Relaxed surfaces of Cd4ZnTe5 (R3m)

Miller indices refer to the conventional cell with roughly a = 4.6 Å, c = 56.7 Å. A slab's termination, or an adsorbate's site, needn't be the most stable one. Unless it was free, the lattice is the bulk crystal's, which may come from another functional.

A (11-20) slab (20 Cd, 25 Te and 5 Zn atoms), relaxed in r2SCAN+rVV10:
50
Lattice="7.7825 0 0 2.5942 18.4483 0 0 0 23.3665" pbc="T T F"
Te 5.114 0.937 6.758
Te 2.545 4.795 6.825
Te 5.13 11.819 6.791
Te 2.526 15.617 6.761
Te 7.79 8.074 7.211
Cd 4.886 3.557 7.586
Cd 4.894 14.452 7.575
Cd 10.089 18.245 7.568
Cd 7.499 10.766 7.704
Zn 2.33 7.137 7.867
Cd 4.038 0.11 9.209
Cd 1.442 3.889 9.237
Cd 9.256 14.863 9.247
Cd 4.072 11.022 9.267
Te 1.387 1.064 9.362
Te 6.556 4.757 9.424
Zn 6.594 7.399 9.448
Te 9.23 12.039 9.417
Te 6.574 15.732 9.358
Te 4.013 8.198 9.531
Cd 0.12 0.115 11.683
Te 5.204 0.935 11.683
Cd 5.254 3.742 11.683
Te 2.623 4.751 11.683
Zn 2.664 7.395 11.683
Te 7.867 8.178 11.683
Cd 7.927 11.01 11.683
Te 5.273 11.956 11.683
Cd 5.316 14.78 11.683
Te 2.663 15.74 11.683
Te 4.013 8.198 13.836
Te 6.556 4.757 13.943
Zn 6.594 7.399 13.919
Te 9.23 12.039 13.95
Te 1.387 1.064 14.005
Te 6.574 15.732 14.008
Cd 1.442 3.889 14.129
Cd 4.072 11.022 14.099
Cd 9.256 14.863 14.119
Cd 4.038 0.11 14.157
Zn 2.33 7.137 15.5
Cd 7.499 10.766 15.663
Cd 4.886 3.557 15.781
Cd 4.894 14.452 15.791
Cd 10.089 18.245 15.799
Te 7.79 8.074 16.156
Te 2.545 4.795 16.542
Te 5.114 0.937 16.609
Te 5.13 11.819 16.576
Te 2.526 15.617 16.605

A (0 1 -1 20) slab (20 Cd, 25 Te and 5 Zn atoms), relaxed in r2SCAN+rVV10 with the first 10 atoms held:
50
Lattice="4.4932 0 0 0 31.8326 0 0 0 23.6649" pbc="T T F"
Cd 2.247 3.148 11.719
Te 0 30.192 11.7
Te 0 4.78 11.776
Cd 2.247 9.563 11.788
Te 0 11.192 11.84
Zn 2.247 28.706 11.848
Cd 2.247 15.975 11.852
Te 0 17.604 11.904
Cd 2.247 22.387 11.915
Te 0 24.014 11.965
Te 0 11.4 6.902
Te 0 17.822 6.957
Te 0 24.219 7.008
Te 0 4.444 7.145
Te 0 30.589 7.095
Cd 2.247 10.03 7.703
Cd 2.247 16.453 7.759
Cd 2.247 22.861 7.822
Zn 2.247 3.338 7.918
Cd 2.247 29.205 7.862
Cd 0 6.212 9.317
Cd 0 12.667 9.396
Te 2.247 7.917 9.466
Cd 0 19.076 9.46
Cd 0 25.469 9.515
Zn 0 31.711 9.463
Te 2.247 1.346 9.568
Te 2.247 14.367 9.553
Te 2.247 20.778 9.627
Te 2.247 27.164 9.702
Te 2.247 27.07 13.927
Te 2.247 1.539 14.037
Te 2.247 7.897 14.056
Te 2.247 14.317 14.13
Zn 0 25.601 14.087
Cd 0 31.673 14.149
Cd 0 6.197 14.254
Cd 0 12.627 14.325
Te 2.247 20.843 14.275
Cd 0 19.128 14.352
Zn 2.247 23.017 15.685
Cd 2.247 29.07 15.83
Cd 2.247 3.564 15.895
Cd 2.247 9.932 15.905
Cd 2.247 16.391 15.941
Te 0 24.216 16.315
Te 0 4.914 16.737
Te 0 30.408 16.661
Te 0 11.271 16.766
Te 0 17.735 16.782

A (11-20) slab (32 Cd, 40 Te and 8 Zn atoms), relaxed in r2SCAN+rVV10 with the first 20 atoms held:
80
Lattice="7.7825 0 0 2.5942 18.4483 0 0 0 30.1063" pbc="T T F"
Te 1.297 0.984 13.93
Cd 1.297 3.765 13.93
Te 6.485 4.748 13.93
Zn 6.485 7.373 13.93
Te 3.891 8.114 13.93
Cd 3.891 10.904 13.93
Te 9.08 11.896 13.93
Cd 9.08 14.678 13.93
Te 6.485 15.664 13.93
Cd 6.485 18.446 13.93
Te 5.188 0.984 16.176
Cd 5.188 3.765 16.176
Te 2.594 4.748 16.176
Zn 2.594 7.373 16.176
Te 7.783 8.114 16.176
Cd 7.783 10.904 16.176
Te 5.188 11.896 16.176
Cd 5.188 14.678 16.176
Te 2.594 15.664 16.176
Cd 2.594 18.446 16.176
Te 5.029 0.916 6.664
Te 5.007 11.755 6.714
Te 2.427 15.576 6.667
Te 2.479 4.782 6.769
Te 7.695 8.012 7.253
Cd 4.776 14.389 7.518
Cd 9.984 18.198 7.506
Cd 4.8 3.518 7.562
Cd 7.359 10.712 7.683
Zn 2.248 7.084 7.9
Cd 3.925 0.053 9.083
Cd 1.341 3.827 9.138
Cd 9.131 14.802 9.128
Cd 3.927 10.953 9.173
Te 1.281 1.003 9.314
Te 6.455 15.676 9.301
Te 6.465 4.696 9.422
Te 9.097 11.984 9.391
Zn 6.485 7.333 9.479
Te 3.91 8.147 9.589
Te 5.116 0.9 11.545
Cd 7.783 0.02 11.636
Te 2.539 4.698 11.58
Cd 7.769 10.942 11.649
Te 5.136 11.895 11.578
Cd 5.187 14.709 11.632
Te 2.542 15.656 11.568
Cd 5.161 3.699 11.699
Te 7.774 8.122 11.719
Zn 2.563 7.328 11.755
Cd 1.27 3.699 18.407
Zn 6.454 7.328 18.352
Te 3.882 8.122 18.387
Cd 3.892 0.02 18.47
Te 6.431 4.698 18.526
Cd 3.877 10.942 18.457
Te 9.027 11.895 18.528
Cd 9.079 14.709 18.474
Te 6.434 15.656 18.538
Te 1.224 0.9 18.561
Te 7.801 8.147 20.518
Zn 2.593 7.333 20.628
Te 2.574 4.696 20.684
Te 5.206 11.984 20.715
Te 5.172 1.003 20.792
Te 2.564 15.676 20.806
Cd 7.819 10.953 20.933
Cd 0.034 0.053 21.023
Cd 5.232 3.827 20.968
Cd 5.24 14.802 20.978
Zn 6.139 7.084 22.206
Cd 3.467 10.712 22.423
Cd 0.909 3.518 22.544
Cd 8.667 14.389 22.589
Cd 6.093 18.198 22.601
Te 3.804 8.012 22.853
Te 6.37 4.782 23.337
Te 1.138 0.916 23.442
Te 8.898 11.755 23.392
Te 6.319 15.576 23.439
